Relaxed surfaces of ZrScFe4 (F-43m)

Miller indices refer to the conventional cell with roughly a = 7.1 Å. A slab's termination, or an adsorbate's site, needn't be the most stable one. Unless it was free, the lattice is the bulk crystal's, which may come from another functional.

A (111) slab (12 Fe, 3 Sc and 3 Zr atoms, net moment 23.5 μB), relaxed in r2SCAN with the first 6 atoms held:
18
Lattice="4.9993 0 0 -2.4997 4.3296 0 0 0 25.7165" pbc="T T F"
Sc 0 0 11.582
Fe 2.5 1.443 12.088
Zr 0 2.886 12.602
Fe 1.246 0.72 14.135
Fe 3.753 0.72 14.135
Fe 2.5 2.89 14.135
Sc 2.5 1.443 7.452
Fe 0 2.886 8.032
Zr 0 0 8.581
Fe 2.5 0.015 10.026
Fe 1.263 2.157 10.026
Fe 3.737 2.157 10.026
Sc 0 2.886 15.655
Fe 0 0 16.172
Zr 2.5 1.443 16.769
Fe 0 1.455 18.138
Fe -1.239 3.602 18.138
Fe 1.239 3.602 18.138

A (111) slab (24 Fe, 6 Sc and 6 Zr atoms, net moment 45.9 μB), relaxed in r2SCAN with the first 16 atoms held:
36
Lattice="4.9993 0 0 0 8.6591 0 0 0 27.2458" pbc="T T F"
Sc 0 0 11.582
Sc 2.5 4.33 11.582
Fe 2.5 1.443 12.088
Fe 0 5.773 12.088
Zr 0 2.886 12.602
Zr 2.5 7.216 12.602
Fe 1.246 0.72 14.135
Fe 3.753 0.72 14.135
Fe 2.5 2.89 14.135
Fe 1.253 5.049 14.135
Fe 3.746 5.049 14.135
Fe 0 7.22 14.135
Sc 0 2.886 15.664
Sc 2.5 7.216 15.664
Fe 0 0 16.17
Fe 2.5 4.33 16.17
Sc 2.5 1.415 7.514
Fe 0 2.781 8.083
Fe 2.5 7.329 8.117
Zr 2.5 4.404 8.529
Zr 0 8.538 8.562
Fe 1.262 2.164 10.036
Fe 3.737 2.164 10.036
Fe 0 4.335 10.023
Fe 2.5 0.012 10.071
Fe 1.256 6.48 10.069
Fe 3.744 6.48 10.069
Zr 2.5 1.441 16.656
Zr 0 5.771 16.792
Fe 0 1.46 18.174
Fe 1.281 3.553 18.172
Fe 3.718 3.553 18.172
Fe 2.5 5.778 18.228
Fe 1.298 7.984 18.171
Fe 3.701 7.984 18.171
Sc 2.5 1.464 19.68

A (311) slab (20 Fe, 5 Sc and 5 Zr atoms, net moment 38.6 μB), relaxed in r2SCAN with the first 11 atoms held:
30
Lattice="4.9993 0 0 -2.4997 8.2905 0 0 0 24.8585" pbc="T T F"
Fe 2.5 5.28 10.963
Zr 2.5 0.754 11.763
Fe 1.246 3.391 12.032
Fe 3.753 3.391 12.032
Fe 2.5 7.535 12.026
Sc 0 6.029 12.296
Fe 0 1.511 13.095
Zr 2.5 5.276 13.895
Fe 0 3.766 14.158
Fe -1.246 7.913 14.164
Fe 1.246 7.913 14.164
Zr 0 0.021 7.533
Fe 1.239 2.594 7.885
Fe 3.76 2.594 7.885
Sc 2.5 5.236 7.924
Fe 0 6.8 7.857
Fe 2.5 0.748 8.85
Zr 0 4.53 9.644
Fe 2.5 3.024 9.901
Fe -1.27 7.152 9.877
Fe 1.27 7.152 9.877
Sc 0 1.502 10.186
Sc 2.5 2.256 14.399
Fe 0 6.027 15.215
Zr 0 1.533 16.025
Fe 2.5 0.036 16.226
Fe 1.285 4.137 16.219
Fe 3.715 4.137 16.219
Sc 2.5 6.718 16.649
Fe 2.5 2.248 17.206

A (100) slab (24 Fe, 6 Sc and 6 Zr atoms, net moment 46.7 μB), relaxed in r2SCAN:
36
Lattice="7.0701 0 0 0 7.0701 0 0 0 25.6052" pbc="T T F"
Sc 5.303 1.768 7.559
Fe 2.693 0.934 8.456
Fe 0.842 2.601 8.456
Fe 6.138 4.376 8.457
Fe 4.467 6.229 8.457
Zr 3.461 3.609 9.251
Zr 0.074 6.996 9.251
Fe 4.432 0.899 10.144
Fe 6.173 2.636 10.144
Fe 0.873 4.407 10.155
Fe 2.662 6.198 10.155
Sc 1.768 1.768 11.034
Sc 5.303 5.303 11.033
Fe 6.189 0.88 11.919
Fe 4.416 2.655 11.919
Fe 2.657 4.415 11.922
Fe 0.879 6.19 11.922
Zr 3.539 0 12.803
Zr 7.066 3.535 12.803
Fe 0.879 0.88 13.683
Fe 2.657 2.655 13.683
Fe 4.416 4.415 13.686
Fe 6.189 6.191 13.686
Sc 5.303 1.768 14.572
Sc 1.768 5.303 14.571
Fe 2.662 0.872 15.451
Fe 0.873 2.663 15.451
Fe 6.173 4.434 15.461
Fe 4.432 6.171 15.461
Zr 0.074 0.074 16.354
Zr 3.461 3.461 16.354
Fe 4.467 0.841 17.149
Fe 6.138 2.694 17.149
Fe 0.842 4.469 17.149
Fe 2.693 6.136 17.149
Sc 5.303 5.303 18.046

A (110) slab (20 Fe, 5 Sc and 5 Zr atoms, net moment 37.6 μB), relaxed in r2SCAN with the first 12 atoms held:
30
Lattice="4.9993 0 0 0 7.0701 0 0 0 26.2519" pbc="T T F"
Zr 0 0 11.253
Sc 2.5 1.768 11.253
Fe 1.246 4.416 11.253
Fe 3.753 4.416 11.253
Fe 0 2.654 12.499
Fe 2.5 6.189 12.506
Fe 1.253 0.881 13.753
Fe 3.746 0.881 13.753
Zr 2.5 3.535 13.753
Sc 0 5.303 13.753
Fe 0 2.654 15.006
Fe 2.5 6.189 14.999
Fe 0 2.622 7.617
Fe 2.5 6.228 7.614
Sc 0 5.356 8.678
Fe 1.253 0.894 8.808
Fe 3.746 0.894 8.808
Zr 2.5 3.514 8.752
Fe 0 2.675 9.993
Fe 2.5 6.179 9.978
Zr 0 0.003 16.244
Sc 2.5 1.755 16.214
Fe 1.247 4.419 16.284
Fe 3.752 4.419 16.284
Fe 0 2.685 17.527
Fe 2.5 6.156 17.534
Fe 1.255 0.893 18.626
Fe 3.744 0.893 18.626
Zr 2.5 3.463 18.66
Sc 0 5.379 18.755

A (331) slab (28 Fe, 7 Sc and 7 Zr atoms, net moment 53.7 μB), relaxed in r2SCAN with the first 16 atoms held:
42
Lattice="4.9993 0 0 2.4997 10.8958 0 0 0 26.154" pbc="T T F"
Fe 2.5 0.002 11.348
Fe 3.753 5.446 11.353
Fe 6.246 5.446 11.353
Sc 2.5 2.867 11.96
Fe 2.5 7.458 12.166
Zr 4.999 1.147 12.366
Fe 4.999 4.016 12.97
Fe 3.746 9.46 12.975
Fe 6.253 9.46 12.975
Sc 4.999 6.882 13.582
Fe 2.5 0.577 13.788
Zr 2.5 5.161 13.988
Fe 1.253 2.578 14.597
Fe 3.746 2.578 14.597
Fe 2.5 8.03 14.592
Sc 0 0 15.204
Zr 4.999 0.069 7.669
Fe 4.999 2.906 8.23
Fe 3.738 8.423 8.222
Fe 6.261 8.423 8.222
Sc 4.999 5.77 8.607
Fe 4.999 10.361 8.94
Zr 2.5 3.934 9.126
Fe 1.248 1.429 9.743
Fe 3.752 1.429 9.743
Fe 2.5 6.855 9.712
Sc 2.5 9.741 10.386
Fe 4.999 3.466 10.539
Zr 4.999 8.013 10.743
Fe 4.999 4.581 15.43
Zr 4.999 9.169 15.591
Fe 2.5 1.168 16.217
Fe 3.754 6.614 16.228
Fe 6.244 6.614 16.228
Sc 2.5 4.109 16.921
Fe 2.5 8.619 17.02
Zr 4.999 2.261 17.228
Fe 4.999 5.145 17.721
Fe 3.776 10.559 17.761
Fe 6.223 10.559 17.761
Sc 4.999 8.024 18.407
Fe 2.5 1.658 18.537

A (211) slab (32 Fe, 8 Sc and 8 Zr atoms, net moment 62.3 μB), relaxed in r2SCAN with the first 16 atoms held:
48
Lattice="4.9993 0 0 0 12.2458 0 0 0 26.5494" pbc="T T F"
Sc 0 1.02 11.833
Fe 2.5 2.55 11.83
Zr 0 4.082 11.833
Fe 0 8.678 11.833
Fe 1.253 6.632 12.557
Fe 3.746 6.632 12.557
Zr 2.5 0 13.277
Fe 2.5 4.596 13.277
Sc 2.5 9.184 13.277
Fe 0 10.714 13.273
Fe 1.246 2.55 14
Fe 3.753 2.55 14
Fe 0 0.514 14.72
Sc 0 5.102 14.72
Fe 2.5 6.632 14.716
Zr 0 8.164 14.72
Sc 2.5 0.991 7.487
Zr 2.5 4.074 7.541
Fe 0 2.51 7.601
Fe 1.259 6.557 8.322
Fe 3.741 6.557 8.322
Sc 0 9.141 8.788
Zr 0 0.011 9.021
Fe 0 4.574 8.959
Fe 2.5 10.749 8.972
Fe 1.269 2.547 9.657
Fe 3.73 2.547 9.657
Fe 2.5 0.522 10.379
Sc 2.5 5.099 10.405
Fe 0 6.639 10.393
Zr 2.5 8.174 10.392
Fe 1.237 10.697 11.088
Fe 3.763 10.697 11.088
Fe 1.24 10.696 15.468
Fe 3.759 10.696 15.468
Sc 2.5 1.024 16.138
Fe 0 2.543 16.165
Zr 2.5 4.127 16.245
Fe 2.5 8.659 16.165
Fe 1.211 6.643 16.817
Fe 3.788 6.643 16.817
Fe 0 4.582 17.598
Fe 2.5 10.742 17.556
Zr 0 12.228 17.602
Sc 0 9.061 17.704
Fe 1.25 2.496 18.245
Fe 3.749 2.496 18.245
Fe 2.5 0.49 18.89

A (210) slab (28 Fe, 7 Sc and 7 Zr atoms, net moment 54.6 μB), relaxed in r2SCAN with the first 15 atoms held:
42
Lattice="7.0701 0 0 -3.5351 7.9046 0 0 0 25.6745" pbc="T T F"
Fe 0.881 3.556 11.054
Fe 2.654 7.506 11.058
Zr 0 6.324 11.452
Fe 2.654 5.141 11.846
Fe 4.416 1.187 11.851
Sc -1.768 3.952 12.243
Fe 2.654 2.763 12.639
Fe -2.654 6.718 12.635
Zr 0 1.581 13.033
Fe 2.654 0.398 13.427
Fe 0.881 4.349 13.432
Sc 1.768 7.114 13.824
Fe 4.416 1.975 14.216
Fe -0.881 5.925 14.22
Zr 3.535 4.743 14.614
Sc 5.479 2.527 7.578
Fe 2.61 1.179 8.025
Fe 4.419 5.168 8.046
Zr -3.499 7.9 8.395
Fe 0.886 2.674 8.765
Fe -0.905 6.752 8.78
Sc 1.67 5.476 8.933
Fe 4.445 0.395 9.406
Fe -0.875 4.331 9.483
Zr 3.537 3.154 9.869
Fe 6.18 1.967 10.275
Fe 4.39 5.931 10.28
Sc 1.785 0.791 10.715
Fe -0.892 3.563 15.027
Fe -2.64 7.491 15.028
Sc 1.764 2.361 15.367
Fe 6.183 1.18 15.801
Fe 0.848 5.124 15.8
Zr 3.583 0.017 16.255
Fe 4.396 2.789 16.57
Fe 2.652 6.701 16.555
Sc -1.836 5.568 17.094
Fe 0.885 0.427 17.31
Fe 2.597 4.294 17.278
Zr -0.058 3.087 17.698
Fe 2.561 2.013 18.021
Fe 0.886 5.829 18.059
